Relaxed structures from a DFT study of Mo on Al's site at the 1/2⟨110⟩ edge dislocation in Al (Fm-3m)

They can include metastable forms and reference structures, such as a clean host or a free molecule. Learned potentials proposed many of the starting structures, and made any amorphous part.

The defect in the dipole's cell (Al743Mo), relaxed in PBEsol with the first 504 atoms held:
744
Lattice="44.2214 0 0 0.0733 27.8419 2.4589 0 0 9.8355" pbc="T T T"
Al 5.705 1.381 0.748
Al 17.616 1.38 0.744
Al 8.663 1.494 0.717
Al 11.652 1.538 0.703
Al 14.649 1.497 0.713
Al 41.128 0.952 0.814
Al 23.516 1.069 0.798
Al 44.054 1.094 0.795
Al 2.763 1.239 0.775
Al 20.571 1.227 0.774
Al 29.549 7.71 0.784
Al 32.38 7.662 0.786
Al 35.214 7.672 0.785
Al 38.047 7.735 0.78
Al 26.724 7.805 0.781
Al 40.875 7.838 0.775
Al 23.913 7.932 0.781
Al 43.688 7.966 0.775
Al 2.254 8.104 0.787
Al 21.132 8.079 0.795
Al 18.395 8.247 0.841
Al 4.997 8.258 0.827
Al 7.69 8.405 0.917
Al 15.707 8.394 0.939
Al 10.361 8.413 1.019
Al 13.035 8.398 1.031
Al 7.086 3.719 1.524
Al 16.238 3.718 1.517
Al 10.112 3.793 1.476
Al 13.195 3.79 1.47
Al 33.798 3.027 1.644
Al 27.994 3.139 1.628
Al 30.898 3.052 1.641
Al 36.697 3.073 1.636
Al 39.597 3.172 1.621
Al 25.085 3.265 1.61
Al 42.499 3.298 1.605
Al 1.188 3.435 1.587
Al 22.164 3.411 1.589
Al 4.118 3.578 1.564
Al 19.221 3.568 1.561
Al 39.405 10.11 1.591
Al 25.406 10.202 1.598
Al 42.198 10.234 1.595
Al 0.751 10.38 1.605
Al 22.637 10.352 1.61
Al 3.505 10.539 1.625
Al 19.889 10.521 1.634
Al 0.529 17.454 1.637
Al 3.306 17.599 1.646
Al 20.097 17.596 1.641
Al 6.101 17.719 1.649
Al 17.312 17.719 1.646
Al 8.904 17.8 1.65
Al 11.71 17.828 1.65
Al 14.514 17.8 1.649
Al 6.241 10.697 1.658
Al 17.155 10.689 1.668
Al 8.977 10.79 1.696
Al 11.7 10.8 1.716
Al 14.421 10.78 1.704
Al 11.655 6.036 2.095
Al 8.524 6.027 2.199
Al 14.783 6.018 2.173
Al 5.454 5.922 2.335
Al 17.883 5.912 2.322
Al 32.364 5.342 2.441
Al 29.497 5.393 2.436
Al 35.23 5.352 2.439
Al 38.097 5.42 2.431
Al 26.625 5.492 2.425
Al 40.967 5.527 2.42
Al 23.745 5.62 2.411
Al 43.842 5.652 2.407
Al 2.512 5.784 2.388
Al 20.845 5.761 2.386
Al 43.51 12.657 2.426
Al 2.047 12.819 2.445
Al 21.346 12.799 2.448
Al 1.468 26.739 2.443
Al 22.008 26.727 2.445
Al 4.394 26.88 2.424
Al 19.069 26.879 2.423
Al 7.321 27.003 2.404
Al 16.133 27.007 2.401
Al 4.802 12.976 2.467
Al 18.598 12.964 2.473
Al 7.563 13.094 2.491
Al 10.326 13.146 2.512
Al 13.083 13.143 2.515
Al 15.841 13.085 2.497
Al 1.818 19.867 2.466
Al 4.633 19.992 2.464
Al 18.784 19.995 2.46
Al 7.463 20.091 2.46
Al 10.297 20.148 2.455
Al 13.13 20.15 2.454
Al 15.961 20.096 2.456
Al 42.76 26.595 2.463
Al 22.045 1.147 3.245
Al 1.297 1.166 3.244
Al 4.233 1.311 3.221
Al 19.095 1.305 3.219
Al 7.181 1.444 3.191
Al 16.135 1.446 3.186
Al 10.153 1.526 3.166
Al 13.155 1.528 3.164
Al 30.964 7.679 3.245
Al 33.797 7.66 3.245
Al 36.631 7.697 3.241
Al 28.135 7.753 3.241
Al 39.463 7.782 3.236
Al 25.316 7.866 3.239
Al 42.284 7.9 3.233
Al 0.865 8.034 3.237
Al 22.517 8.003 3.244
Al 39.665 0.886 3.283
Al 24.986 0.992 3.268
Al 42.591 1.023 3.263
Al 3.632 8.179 3.261
Al 19.757 8.16 3.271
Al 6.349 8.34 3.325
Al 17.047 8.333 3.343
Al 0.611 15.098 3.266
Al 20.027 15.244 3.281
Al 3.373 15.255 3.282
Al 6.145 15.385 3.292
Al 17.263 15.379 3.293
Al 8.927 15.467 3.3
Al 11.709 15.494 3.305
Al 14.488 15.464 3.302
Al 0.233 22.114 3.297
Al 3.112 22.243 3.283
Al 20.329 22.245 3.282
Al 5.983 22.359 3.272
Al 8.851 22.444 3.263
Al 14.583 22.448 3.261
Al 17.453 22.364 3.269
Al 11.717 22.477 3.258
Al 9.027 8.428 3.433
Al 11.697 8.394 3.499
Al 14.37 8.41 3.452
Al 11.652 3.796 3.923
Al 2.65 3.506 4.036
Al 20.697 3.488 4.035
Al 17.735 3.647 4
Al 5.596 3.651 4.005
Al 8.59 3.769 3.958
Al 14.726 3.768 3.95
Al 32.348 3.03 4.102
Al 35.247 3.042 4.1
Al 29.447 3.089 4.094
Al 38.147 3.118 4.088
Al 26.541 3.199 4.078
Al 41.047 3.233 4.072
Al 23.627 3.337 4.059
Al 43.952 3.366 4.055
Al 40.803 10.168 4.051
Al 24.019 10.274 4.062
Al 43.587 10.305 4.057
Al 21.261 10.434 4.079
Al 2.13 10.458 4.072
Al 4.874 10.62 4.099
Al 18.521 10.609 4.109
Al 15.787 10.747 4.146
Al 7.609 10.757 4.136
Al 1.915 17.529 4.102
Al 4.702 17.663 4.107
Al 18.706 17.662 4.103
Al 7.502 17.765 4.108
Al 10.307 17.821 4.109
Al 13.113 17.821 4.108
Al 15.914 17.766 4.107
Al 42.873 24.327 4.119
Al 1.567 24.467 4.101
Al 21.895 24.46 4.102
Al 4.472 24.598 4.084
Al 18.979 24.6 4.082
Al 7.372 24.71 4.068
Al 16.072 24.715 4.065
Al 10.271 24.779 4.057
Al 13.17 24.782 4.056
Al 10.341 10.801 4.169
Al 13.059 10.794 4.173
Al 10.096 6.039 4.586
Al 13.213 6.032 4.57
Al 6.968 5.985 4.738
Al 16.353 5.978 4.715
Al 19.376 5.836 4.822
Al 3.973 5.853 4.828
Al 11.724 27.094 4.846
Al 33.797 5.339 4.899
Al 28.062 5.438 4.89
Al 30.931 5.361 4.898
Al 36.663 5.38 4.894
Al 39.532 5.47 4.885
Al 25.187 5.554 4.878
Al 42.403 5.588 4.873
Al 1.063 5.718 4.858
Al 22.299 5.689 4.859
Al 42.129 12.58 4.878
Al 0.669 12.738 4.894
Al 22.72 12.714 4.894
Al 3.424 12.899 4.914
Al 19.973 12.884 4.919
Al 6.181 13.042 4.938
Al 17.221 13.032 4.944
Al 0.419 19.799 4.922
Al 3.223 19.931 4.925
Al 20.191 19.933 4.919
Al 6.047 20.046 4.921
Al 17.374 20.05 4.917
Al 8.88 20.126 4.916
Al 14.546 20.129 4.914
Al 11.713 20.156 4.913
Al 23.481 26.648 4.915
Al 44.226 26.667 4.911
Al 2.931 26.811 4.892
Al 20.538 26.804 4.893
Al 5.857 26.946 4.872
Al 17.601 26.947 4.871
Al 8.787 27.05 4.854
Al 14.664 27.054 4.852
Al 8.945 13.128 4.961
Al 14.462 13.121 4.967
Al 11.705 13.151 4.976
Al 8.663 1.494 5.635
Al 11.652 1.538 5.621
Al 14.649 1.497 5.631
Al 41.128 0.952 5.732
Al 23.516 1.069 5.716
Al 44.054 1.094 5.713
Al 2.763 1.239 5.692
Al 20.571 1.227 5.692
Al 5.705 1.381 5.666
Al 17.616 1.38 5.662
Al 29.549 7.71 5.702
Al 32.38 7.662 5.704
Al 35.214 7.672 5.702
Al 38.047 7.735 5.698
Al 26.724 7.805 5.698
Al 40.875 7.838 5.693
Al 23.913 7.932 5.698
Al 43.688 7.966 5.693
Al 2.254 8.104 5.704
Al 21.132 8.079 5.712
Al 4.997 8.258 5.745
Al 43.454 15.017 5.716
Al 1.99 15.178 5.734
Al 21.405 15.164 5.73
Al 4.758 15.325 5.746
Al 18.647 15.317 5.747
Al 1.674 22.179 5.749
Al 4.548 22.304 5.736
Al 18.89 22.308 5.734
Al 7.418 22.407 5.726
Al 16.018 22.412 5.723
Al 10.284 22.468 5.719
Al 13.15 22.47 5.718
Al 18.395 8.247 5.759
Al 7.69 8.405 5.835
Al 7.536 15.433 5.756
Al 15.876 15.428 5.757
Al 10.318 15.488 5.762
Al 13.099 15.486 5.763
Al 10.361 8.413 5.937
Al 13.035 8.397 5.948
Al 15.707 8.394 5.856
Al 7.086 3.719 6.442
Al 16.238 3.718 6.435
Al 10.112 3.792 6.393
Al 13.195 3.789 6.388
Al 27.994 3.139 6.546
Al 39.597 3.172 6.539
Al 25.085 3.265 6.528
Al 42.499 3.298 6.522
Al 1.188 3.435 6.505
Al 22.164 3.411 6.507
Al 4.118 3.578 6.481
Al 19.221 3.568 6.479
Al 39.405 10.11 6.509
Al 25.406 10.202 6.516
Al 42.198 10.234 6.512
Al 0.751 10.38 6.522
Al 22.637 10.352 6.528
Al 3.505 10.539 6.543
Al 20.435 24.532 6.55
Al 5.922 24.658 6.534
Al 17.525 24.662 6.532
Al 8.822 24.752 6.52
Al 11.72 24.79 6.514
Al 14.621 24.756 6.518
Al 33.798 3.027 6.561
Al 30.898 3.052 6.558
Al 36.697 3.073 6.554
Al 19.889 10.521 6.552
Al 6.241 10.697 6.576
Al 17.155 10.689 6.586
Al 8.977 10.79 6.614
Al 11.7 10.8 6.634
Al 14.421 10.78 6.622
Al 0.529 17.454 6.555
Al 3.306 17.599 6.564
Al 20.097 17.596 6.559
Al 6.101 17.719 6.567
Al 17.312 17.719 6.564
Al 8.904 17.8 6.567
Al 11.71 17.828 6.567
Al 14.514 17.8 6.566
Al 0.112 24.398 6.568
Al 3.02 24.534 6.551
Al 11.655 6.036 7.013
Al 8.525 6.027 7.116
Al 14.782 6.018 7.09
Al 17.883 5.912 7.24
Al 38.097 5.42 7.349
Al 26.625 5.492 7.343
Al 40.967 5.527 7.338
Al 23.745 5.62 7.328
Al 43.842 5.652 7.325
Al 2.512 5.784 7.306
Al 20.845 5.761 7.304
Al 5.454 5.922 7.253
Al 43.51 12.657 7.344
Al 4.394 26.88 7.342
Al 19.069 26.879 7.341
Al 7.321 27.003 7.321
Al 16.133 27.007 7.319
Al 10.255 27.081 7.307
Al 13.195 27.084 7.307
Al 32.364 5.342 7.358
Al 29.497 5.393 7.354
Al 35.23 5.352 7.356
Al 2.047 12.819 7.362
Al 21.346 12.799 7.365
Al 4.802 12.976 7.385
Al 18.598 12.964 7.391
Al 7.563 13.094 7.408
Al 10.326 13.146 7.43
Al 13.083 13.143 7.433
Al 15.841 13.085 7.415
Al 1.818 19.867 7.383
Al 4.633 19.992 7.382
Al 18.784 19.995 7.377
Al 7.463 20.091 7.377
Al 10.297 20.148 7.373
Al 13.13 20.15 7.372
Al 15.961 20.096 7.374
Al 42.76 26.595 7.38
Al 1.468 26.739 7.361
Al 22.008 26.727 7.363
Al 4.233 1.311 8.139
Al 19.095 1.305 8.136
Al 7.181 1.444 8.108
Al 16.135 1.446 8.104
Al 10.153 1.526 8.083
Al 13.154 1.528 8.081
Al 39.665 0.886 8.2
Al 24.986 0.992 8.185
Al 42.591 1.023 8.18
Al 22.045 1.147 8.163
Al 1.297 1.166 8.161
Al 30.964 7.68 8.162
Al 33.797 7.66 8.162
Al 36.631 7.697 8.159
Al 28.135 7.753 8.158
Al 39.463 7.782 8.153
Al 25.316 7.866 8.156
Al 42.284 7.9 8.15
Al 0.865 8.034 8.155
Al 22.518 8.003 8.161
Al 3.632 8.179 8.178
Al 19.757 8.159 8.188
Al 6.349 8.34 8.242
Al 0.611 15.098 8.184
Al 20.027 15.244 8.198
Al 3.373 15.255 8.199
Al 6.145 15.385 8.21
Al 17.263 15.379 8.211
Al 8.927 15.467 8.218
Al 11.709 15.494 8.223
Al 14.488 15.464 8.22
Al 0.233 22.114 8.215
Al 3.112 22.243 8.201
Al 20.329 22.245 8.2
Al 5.983 22.359 8.19
Al 8.851 22.444 8.18
Al 14.583 22.448 8.178
Al 17.453 22.364 8.187
Al 11.717 22.477 8.176
Al 17.047 8.334 8.26
Al 9.026 8.428 8.35
Al 11.697 8.394 8.416
Al 14.37 8.41 8.369
Al 11.652 3.796 8.841
Al 17.735 3.647 8.917
Al 5.597 3.651 8.922
Al 8.59 3.769 8.875
Al 14.726 3.768 8.867
Al 32.348 3.03 9.02
Al 35.247 3.042 9.017
Al 29.447 3.089 9.011
Al 38.147 3.118 9.005
Al 26.541 3.199 8.996
Al 41.047 3.233 8.989
Al 23.627 3.337 8.976
Al 43.952 3.366 8.972
Al 2.649 3.506 8.953
Al 20.697 3.488 8.953
Al 40.803 10.168 8.969
Al 24.019 10.274 8.979
Al 43.587 10.305 8.975
Al 21.261 10.434 8.996
Al 2.13 10.458 8.99
Al 4.874 10.62 9.017
Al 18.522 10.609 9.026
Al 1.915 17.529 9.019
Al 4.702 17.663 9.024
Al 18.706 17.662 9.021
Al 7.502 17.765 9.025
Al 10.307 17.821 9.026
Al 13.113 17.821 9.025
Al 15.914 17.766 9.024
Al 42.874 24.327 9.037
Al 1.567 24.467 9.018
Al 21.895 24.46 9.019
Al 4.472 24.598 9.001
Al 18.979 24.6 8.999
Al 7.372 24.71 8.985
Al 16.072 24.715 8.983
Al 10.271 24.779 8.975
Al 13.17 24.782 8.974
Al 15.787 10.747 9.063
Al 7.609 10.757 9.053
Al 10.341 10.801 9.086
Al 13.059 10.794 9.09
Al 10.095 6.039 9.503
Al 13.213 6.032 9.488
Al 16.352 5.978 9.631
Al 19.376 5.836 9.739
Al 3.973 5.853 9.745
Al 6.968 5.985 9.654
Al 33.797 5.339 9.816
Al 28.062 5.438 9.807
Al 30.931 5.361 9.815
Al 36.663 5.38 9.811
Al 39.532 5.47 9.802
Al 25.187 5.554 9.795
Al 42.403 5.588 9.79
Al 1.063 5.718 9.775
Al 22.299 5.689 9.777
Al 42.129 12.58 9.795
Al 0.669 12.738 9.811
Al 22.72 12.714 9.812
Al 3.424 12.899 9.832
Al 19.973 12.884 9.837
Al 0.419 19.799 9.839
Al 3.223 19.932 9.842
Al 20.191 19.933 9.836
Al 6.047 20.046 9.838
Al 17.374 20.05 9.834
Al 8.88 20.126 9.833
Al 14.546 20.129 9.831
Al 11.713 20.156 9.83
Al 23.481 26.648 9.833
Al 44.226 26.667 9.828
Al 2.931 26.811 9.81
Al 20.538 26.804 9.81
Al 5.857 26.946 9.79
Al 17.601 26.948 9.788
Al 8.787 27.05 9.771
Al 11.724 27.094 9.764
Al 14.664 27.054 9.77
Al 6.181 13.042 9.855
Al 17.221 13.032 9.861
Al 8.945 13.128 9.878
Al 14.462 13.122 9.884
Al 11.705 13.151 9.893
Al 43.454 15.017 10.633
Al 21.405 15.164 10.648
Al 7.418 22.407 10.643
Al 16.018 22.412 10.64
Al 10.284 22.468 10.636
Al 13.15 22.47 10.635
Al 1.99 15.178 10.651
Al 4.758 15.325 10.664
Al 18.647 15.317 10.664
Al 7.536 15.433 10.673
Al 15.876 15.428 10.674
Al 10.318 15.488 10.68
Al 13.099 15.486 10.681
Al 1.674 22.179 10.666
Al 4.548 22.304 10.654
Al 18.89 22.308 10.651
Al 17.525 24.662 11.449
Al 8.822 24.751 11.437
Al 11.72 24.79 11.431
Al 14.621 24.756 11.435
Al 0.112 24.398 11.485
Al 3.02 24.534 11.468
Al 20.435 24.532 11.468
Al 5.922 24.658 11.452
Al 10.255 27.081 12.225
Al 13.195 27.084 12.224
Al 29.396 0.793 0.84
Al 38.199 0.824 0.834
Al 26.46 0.915 0.82
Al 32.33 0.715 0.851
Al 35.267 0.741 0.851
Al 31.09 17.116 1.52
Al 33.776 17.104 1.513
Al 30.997 10.01 1.59
Al 33.793 9.989 1.589
Al 36.599 10.029 1.589
Al 28.198 10.089 1.591
Al 36.501 17.036 1.556
Al 28.357 17.11 1.572
Al 39.247 17.143 1.59
Al 25.616 17.277 1.603
Al 41.993 17.298 1.619
Al 22.864 17.443 1.629
Mo 32.446 19.463 2.207
Al 29.797 19.411 2.303
Al 35.103 19.404 2.257
Al 35.177 12.339 2.395
Al 29.636 12.384 2.399
Al 32.406 12.363 2.389
Al 37.965 12.394 2.401
Al 26.858 12.481 2.407
Al 40.744 12.51 2.411
Al 24.097 12.63 2.424
Al 37.784 19.426 2.351
Al 27.109 19.545 2.395
Al 40.494 19.581 2.428
Al 24.371 19.717 2.446
Al 43.246 19.73 2.457
Al 21.593 19.865 2.459
Al 30.876 26.287 2.532
Al 33.891 26.261 2.543
Al 36.861 26.327 2.516
Al 27.922 26.406 2.495
Al 39.819 26.451 2.486
Al 24.958 26.567 2.467
Al 31.047 14.743 3.183
Al 33.789 14.72 3.177
Al 36.559 14.692 3.199
Al 28.277 14.764 3.209
Al 39.32 14.79 3.221
Al 25.526 14.908 3.233
Al 42.076 14.937 3.246
Al 30.865 0.748 3.305
Al 33.796 0.72 3.31
Al 27.929 0.847 3.291
Al 36.735 0.774 3.305
Al 22.78 15.082 3.259
Al 26.149 21.958 3.345
Al 41.557 21.98 3.325
Al 23.215 22.108 3.302
Al 38.581 21.845 3.4
Al 29.108 21.827 3.454
Al 35.571 21.789 3.564
Al 32.365 21.744 3.652
Al 32.438 17.124 3.914
Al 29.593 10.04 4.049
Al 32.394 9.992 4.045
Al 35.199 9.999 4.048
Al 38.004 10.061 4.048
Al 29.685 17.041 4.01
Al 35.177 17.001 3.995
Al 37.896 17.067 4.035
Al 26.799 10.138 4.053
Al 26.966 17.177 4.05
Al 40.623 17.221 4.064
Al 24.237 17.362 4.077
Al 43.37 17.378 4.089
Al 21.481 17.523 4.095
Al 39.93 24.183 4.149
Al 24.833 24.305 4.127
Al 30.81 23.997 4.207
Al 33.913 23.984 4.236
Al 36.957 24.075 4.198
Al 27.801 24.156 4.165
Al 31.117 19.427 4.648
Al 33.79 19.449 4.613
Al 31.018 12.346 4.846
Al 33.793 12.323 4.844
Al 28.455 19.45 4.809
Al 36.447 19.377 4.755
Al 39.135 19.5 4.849
Al 28.243 12.423 4.861
Al 36.574 12.358 4.856
Al 39.357 12.447 4.866
Al 25.474 12.551 4.874
Al 25.747 19.636 4.881
Al 41.866 19.657 4.907
Al 22.986 19.794 4.916
Al 26.431 26.492 4.944
Al 41.294 26.523 4.933
Al 29.4 26.347 4.98
Al 32.379 26.261 4.986
Al 35.38 26.293 4.998
Al 38.351 26.393 4.968
Al 32.418 14.668 5.63
Al 35.175 14.669 5.647
Al 26.456 0.916 5.737
Al 29.66 14.715 5.657
Al 37.943 14.731 5.672
Al 26.898 14.828 5.682
Al 40.701 14.861 5.694
Al 24.151 14.995 5.707
Al 32.33 0.726 5.768
Al 35.267 0.738 5.766
Al 29.395 0.791 5.757
Al 38.202 0.823 5.752
Al 40.076 21.911 5.81
Al 24.683 22.034 5.775
Al 43.01 22.048 5.77
Al 21.772 22.178 5.752
Al 27.658 21.88 5.874
Al 30.756 21.774 6.007
Al 37.053 21.793 5.958
Al 33.923 21.763 6.064
Al 31.079 17.043 6.385
Al 33.791 17.028 6.377
Al 30.995 10.012 6.506
Al 33.795 9.991 6.506
Al 36.601 10.023 6.507
Al 28.195 10.083 6.51
Al 36.522 17.027 6.473
Al 28.34 17.104 6.491
Al 39.251 17.143 6.51
Al 25.612 17.276 6.526
Al 41.994 17.299 6.537
Al 22.863 17.443 6.546
Al 38.438 24.112 6.635
Al 26.318 24.224 6.603
Al 41.404 24.256 6.589
Al 23.362 24.385 6.571
Al 32.354 24.016 6.69
Al 35.427 24.013 6.685
Al 29.309 24.069 6.653
Al 32.452 19.403 7.129
Al 29.782 19.4 7.219
Al 35.122 19.386 7.165
Al 32.406 12.332 7.306
Al 35.183 12.329 7.313
Al 29.63 12.373 7.316
Al 37.965 12.396 7.32
Al 26.858 12.481 7.326
Al 40.744 12.51 7.332
Al 24.096 12.632 7.343
Al 37.791 19.425 7.269
Al 27.105 19.549 7.318
Al 40.495 19.579 7.345
Al 24.371 19.716 7.364
Al 43.247 19.729 7.376
Al 21.594 19.867 7.378
Al 30.887 26.301 7.447
Al 36.863 26.326 7.446
Al 27.915 26.409 7.422
Al 39.821 26.451 7.41
Al 24.956 26.567 7.388
Al 33.88 26.272 7.453
Al 31.037 14.68 8.1
Al 33.797 14.657 8.094
Al 36.555 14.695 8.116
Al 28.281 14.767 8.127
Al 39.32 14.794 8.141
Al 30.863 0.747 8.227
Al 33.799 0.719 8.231
Al 27.924 0.849 8.207
Al 36.736 0.774 8.219
Al 25.527 14.914 8.153
Al 42.076 14.94 8.163
Al 22.779 15.081 8.177
Al 41.551 21.982 8.242
Al 23.222 22.11 8.22
Al 38.576 21.841 8.329
Al 26.152 21.958 8.264
Al 29.277 21.8 8.446
Al 35.375 21.743 8.532
Al 32.327 21.789 8.464
Al 32.434 16.995 8.823
Al 35.135 17.011 8.908
Al 29.726 17.052 8.923
Al 29.595 10.046 8.968
Al 32.394 9.994 8.965
Al 35.197 10.004 8.967
Al 26.799 10.139 8.971
Al 38.003 10.062 8.967
Al 37.873 17.075 8.955
Al 26.989 17.186 8.972
Al 40.615 17.222 8.986
Al 24.245 17.362 8.997
Al 43.369 17.377 9.006
Al 21.484 17.522 9.012
Al 24.831 24.308 9.043
Al 30.842 24.034 9.146
Al 36.922 24.026 9.122
Al 27.816 24.124 9.085
Al 39.929 24.182 9.068
Al 33.868 24.012 9.16
Al 31.134 19.384 9.641
Al 33.764 19.385 9.619
Al 36.445 19.381 9.666
Al 28.452 19.456 9.724
Al 33.788 12.332 9.769
Al 28.245 12.43 9.781
Al 31.023 12.355 9.771
Al 36.572 12.363 9.777
Al 39.355 12.449 9.784
Al 25.476 12.554 9.792
Al 39.128 19.5 9.777
Al 25.75 19.636 9.808
Al 41.864 19.655 9.821
Al 22.988 19.793 9.831
Al 29.399 26.346 9.892
Al 32.382 26.279 9.914
Al 35.373 26.286 9.908
Al 38.338 26.377 9.882
Al 26.438 26.483 9.858
Al 41.292 26.523 9.852
Al 29.663 14.723 10.578
Al 32.418 14.731 10.565
Al 35.171 14.676 10.568
Al 37.935 14.738 10.586
Al 26.906 14.835 10.597
Al 40.699 14.861 10.611
Al 24.153 14.996 10.622
Al 40.08 21.913 10.732
Al 24.68 22.037 10.696
Al 43.011 22.046 10.683
Al 21.771 22.177 10.666
Al 27.651 21.869 10.766
Al 37.014 21.777 10.866
Al 30.902 21.73 11.006
Al 33.821 21.725 11.029
Al 38.44 24.108 11.545
Al 26.313 24.225 11.518
Al 41.408 24.256 11.508
Al 23.361 24.385 11.489
Al 29.324 24.041 11.554
Al 32.363 24.028 11.621
Al 35.406 23.992 11.593
